Relaxed crystal structures

GdH3 (Fm-3m), relaxed in r2SCAN:
{"group": "Fm-3m", "cell": {"a": 5.23}, "sites": [["Gd", "4a", 0, 0, 0], ["H", "8c", 0.25, 0.25, 0.25], ["H", "4b", 0.5, 0.5, 0.5]]}
